Relaxed structures: Fm-3m NaCl(100) on Cmce BaSiN2(010)

6 cells of NaCl(100) on 2 of BaSiN2(010), with [011] along [001]; the film is strained by −3.5% and −4.9% in the plane and +1.8% along its normal. The learned potential PET-MAD placed the film on the substrate, for up to three pairs of terminations. DFT then relaxed up to 6 Å on each side of the interface, with the rest of the substrate held and the rest of the film rigid, and the same atoms of each slab alone.

The interface (32 Ba, 42 Cl, 64 N, 42 Na and 32 Si atoms), relaxed in r2SCAN+rVV10:
212
Lattice="0 7.5741 0 -11.1989 0 0 0 0 56" pbc="T T F"
Ba -8.394 0.371 7.476
Ba -2.795 0.371 7.476
Ba -11.195 3.434 7.469
Ba -5.595 3.434 7.469
N -5.6 0.67 8.184
N 0 0.67 8.184
N -8.398 3.132 8.185
N -2.798 3.132 8.185
N -9.798 5.685 8.271
N -6.998 5.688 8.268
N -4.199 5.685 8.271
N -1.398 5.688 8.268
Si -8.396 4.818 8.75
Si -2.797 4.818 8.75
Si -11.197 6.558 8.749
Si -5.598 6.558 8.749
Si -11.196 1.087 9.91
Si -5.597 1.087 9.91
Si -8.396 2.716 9.912
Si -2.796 2.716 9.912
N -9.796 1.901 10.473
N -6.998 1.9 10.474
N -4.196 1.901 10.473
N -1.398 1.9 10.474
N -8.396 4.391 10.483
N -2.797 4.391 10.483
N -11.197 6.987 10.48
N -5.598 6.987 10.48
Ba -11.198 4.317 11.206
Ba -5.598 4.317 11.206
Ba -8.395 7.06 11.203
Ba -2.796 7.06 11.203
Ba -5.599 0.492 13.152
Ba 0 0.492 13.152
Ba -8.399 3.295 13.152
Ba -2.8 3.295 13.152
N -8.399 0.611 13.868
N -2.8 0.611 13.868
N -5.599 3.176 13.868
N 0 3.176 13.868
N -9.799 5.681 13.917
N -6.999 5.681 13.917
N -4.2 5.681 13.917
N -1.4 5.681 13.917
Si -5.599 4.85 14.462
Si 0 4.85 14.462
Si -8.399 6.511 14.462
Si -2.8 6.511 14.462
Si -8.399 1.063 15.583
Si -2.8 1.063 15.583
Si -5.599 2.724 15.583
Si 0 2.724 15.583
N -9.799 1.893 16.128
N -6.999 1.893 16.128
N -4.2 1.893 16.128
N -1.4 1.893 16.128
N -5.599 4.398 16.177
N 0 4.398 16.177
N -8.399 6.963 16.177
N -2.8 6.963 16.177
Ba -8.399 4.279 16.893
Ba -2.8 4.279 16.893
Ba -5.599 7.082 16.893
Ba 0 7.082 16.893
Ba -8.399 0.492 18.837
Ba -2.8 0.492 18.837
Ba -5.599 3.295 18.837
Ba 0 3.295 18.837
N -5.599 0.611 19.553
N 0 0.611 19.553
N -8.399 3.176 19.553
N -2.8 3.176 19.553
N -9.799 5.681 19.603
N -6.999 5.681 19.603
N -4.2 5.681 19.603
N -1.4 5.681 19.603
Si -8.399 4.85 20.148
Si -2.8 4.85 20.148
Si -5.599 6.511 20.148
Si 0 6.511 20.148
Si -5.599 1.063 21.268
Si 0 1.063 21.268
Si -8.399 2.724 21.268
Si -2.8 2.724 21.268
N -9.799 1.893 21.813
N -6.999 1.893 21.813
N -4.2 1.893 21.813
N -1.4 1.893 21.813
N -8.399 4.398 21.863
N -2.8 4.398 21.863
N -5.599 6.963 21.863
N 0 6.963 21.863
Ba -5.599 4.279 22.578
Ba 0 4.279 22.578
Ba -8.399 7.082 22.578
Ba -2.8 7.082 22.578
Ba -5.596 0.496 24.535
Ba -0.003 0.499 24.533
Ba -2.798 3.243 24.542
Ba -8.398 3.282 24.512
N -2.8 0.556 25.233
N -4.201 5.633 25.238
N -1.395 5.632 25.234
N -8.397 0.658 25.326
N -11.136 3.155 25.269
N -5.653 3.156 25.271
N -9.796 5.703 25.296
N -7 5.7 25.305
Si -11.188 4.836 25.823
Si -5.605 4.836 25.828
Si -2.798 6.45 25.802
Si -8.399 6.545 25.851
Si -2.798 0.988 26.97
Si -11.186 2.738 27.014
Si -5.604 2.734 27.012
Si -8.396 1.044 27.092
N -4.2 1.853 27.447
N -1.395 1.855 27.437
N -0.019 4.423 27.543
N -2.796 6.876 27.522
N -9.803 1.901 27.629
N -6.985 1.896 27.625
N -5.574 4.418 27.551
N -8.4 6.927 27.576
Ba -8.395 4.303 28.107
Ba -5.538 7.095 28.207
Ba -0.06 7.099 28.196
Ba -2.789 4.117 28.27
Na -10.17 2.091 30.204
Na -6.402 2.154 30.155
Cl -8.275 0.14 31.151
Cl -8.296 3.868 31.245
Cl -4.518 3.988 31.188
Cl -0.869 3.994 31.169
Cl -4.646 0.179 31.265
Cl -0.742 0.177 31.286
Na -2.691 2.005 31.433
Na -2.696 5.942 31.541
Na -10.106 5.809 31.603
Na -6.471 5.799 31.616
Na -8.287 0.236 34.055
Na -4.596 0.177 34.234
Na -0.785 0.175 34.244
Cl -2.689 2.037 34.164
Cl -10.174 2.056 34.239
Cl -6.404 2.058 34.244
Na -8.29 3.871 34.225
Na -4.57 3.92 34.195
Na -0.808 3.921 34.178
Cl -10.131 5.83 34.24
Cl -6.446 5.828 34.247
Cl -2.691 5.846 34.209
Cl -8.289 0.154 37.045
Cl -4.556 0.154 37.045
Cl -0.823 0.154 37.045
Na -10.155 2.048 37.045
Na -6.423 2.048 37.045
Na -2.689 2.048 37.045
Cl -8.289 3.941 37.045
Cl -4.556 3.941 37.045
Cl -0.823 3.941 37.045
Na -10.155 5.835 37.045
Na -6.423 5.835 37.045
Na -2.689 5.835 37.045
Na -8.289 0.154 39.87
Na -4.556 0.154 39.87
Na -0.823 0.154 39.87
Cl -10.155 2.048 39.87
Cl -6.423 2.048 39.87
Cl -2.689 2.048 39.87
Na -8.289 3.941 39.87
Na -4.556 3.941 39.87
Na -0.823 3.941 39.87
Cl -10.155 5.835 39.87
Cl -6.423 5.835 39.87
Cl -2.689 5.835 39.87
Cl -8.289 0.154 42.696
Cl -4.556 0.154 42.696
Cl -0.823 0.154 42.696
Na -10.155 2.048 42.696
Na -6.423 2.048 42.696
Na -2.689 2.048 42.696
Cl -8.289 3.941 42.696
Cl -4.556 3.941 42.696
Cl -0.823 3.941 42.696
Na -10.155 5.835 42.696
Na -6.423 5.835 42.696
Na -2.689 5.835 42.696
Na -8.284 0.155 45.544
Na -4.551 0.155 45.544
Na -0.818 0.155 45.544
Cl -10.15 2.048 45.505
Cl -6.417 2.048 45.505
Cl -2.684 2.048 45.505
Na -8.284 3.942 45.544
Na -4.551 3.942 45.544
Na -0.818 3.942 45.544
Cl -10.15 5.835 45.505
Cl -6.417 5.835 45.505
Cl -2.684 5.835 45.505
Na -10.152 2.047 48.276
Na -6.419 2.047 48.276
Na -2.686 2.047 48.276
Na -10.152 5.834 48.276
Na -6.419 5.834 48.276
Na -2.686 5.834 48.276
Cl -8.284 0.153 48.403
Cl -4.551 0.153 48.403
Cl -0.818 0.153 48.403
Cl -8.284 3.94 48.403
Cl -4.551 3.94 48.403
Cl -0.818 3.94 48.403

The strained slab of Fm-3m NaCl(100) alone (42 Cl and 42 Na atoms), relaxed in r2SCAN+rVV10:
84
Lattice="0 7.5741 0 -11.1989 0 0 0 0 30.24" pbc="T T F"
Cl -8.279 0.123 6.588
Cl -4.546 0.122 6.589
Cl -0.812 0.123 6.589
Cl -8.279 3.91 6.593
Cl -4.545 3.91 6.589
Cl -0.814 3.91 6.592
Na -10.146 2.017 6.715
Na -6.412 2.016 6.716
Na -2.68 2.017 6.718
Na -10.146 5.804 6.719
Na -6.413 5.804 6.719
Na -2.68 5.804 6.715
Na -8.281 0.125 9.433
Na -4.548 0.124 9.44
Na -0.815 0.124 9.441
Na -8.281 3.909 9.444
Na -4.549 3.91 9.438
Na -0.815 3.91 9.438
Cl -10.147 2.016 9.485
Cl -6.413 2.016 9.483
Cl -2.681 2.017 9.485
Cl -10.147 5.804 9.483
Cl -6.414 5.804 9.483
Cl -2.681 5.803 9.482
Cl -8.281 0.125 12.294
Cl -4.548 0.125 12.294
Cl -0.815 0.125 12.294
Na -10.148 2.019 12.294
Na -6.415 2.019 12.294
Na -2.682 2.019 12.294
Cl -8.281 3.912 12.294
Cl -4.548 3.912 12.294
Cl -0.815 3.912 12.294
Na -10.148 5.806 12.294
Na -6.415 5.806 12.294
Na -2.682 5.806 12.294
Na -8.281 0.125 15.119
Na -4.548 0.125 15.119
Na -0.815 0.125 15.119
Cl -10.148 2.019 15.119
Cl -6.415 2.019 15.119
Cl -2.682 2.019 15.119
Na -8.281 3.912 15.119
Na -4.548 3.912 15.119
Na -0.815 3.912 15.119
Cl -10.148 5.806 15.119
Cl -6.415 5.806 15.119
Cl -2.682 5.806 15.119
Cl -8.281 0.125 17.944
Cl -4.548 0.125 17.944
Cl -0.815 0.125 17.944
Na -10.148 2.019 17.944
Na -6.415 2.019 17.944
Na -2.682 2.019 17.944
Cl -8.281 3.912 17.944
Cl -4.548 3.912 17.944
Cl -0.815 3.912 17.944
Na -10.148 5.806 17.944
Na -6.415 5.806 17.944
Na -2.682 5.806 17.944
Na -8.276 0.126 20.792
Na -4.543 0.126 20.792
Na -0.81 0.126 20.792
Cl -10.142 2.019 20.754
Cl -6.409 2.019 20.754
Cl -2.676 2.019 20.754
Na -8.276 3.914 20.792
Na -4.543 3.914 20.792
Na -0.81 3.914 20.792
Cl -10.142 5.806 20.754
Cl -6.409 5.806 20.754
Cl -2.676 5.806 20.754
Na -10.144 2.018 23.525
Na -6.411 2.018 23.525
Na -2.678 2.018 23.525
Na -10.144 5.805 23.525
Na -6.411 5.805 23.525
Na -2.678 5.805 23.525
Cl -8.277 0.124 23.652
Cl -4.544 0.124 23.652
Cl -0.811 0.124 23.652
Cl -8.277 3.911 23.652
Cl -4.544 3.911 23.652
Cl -0.811 3.911 23.652
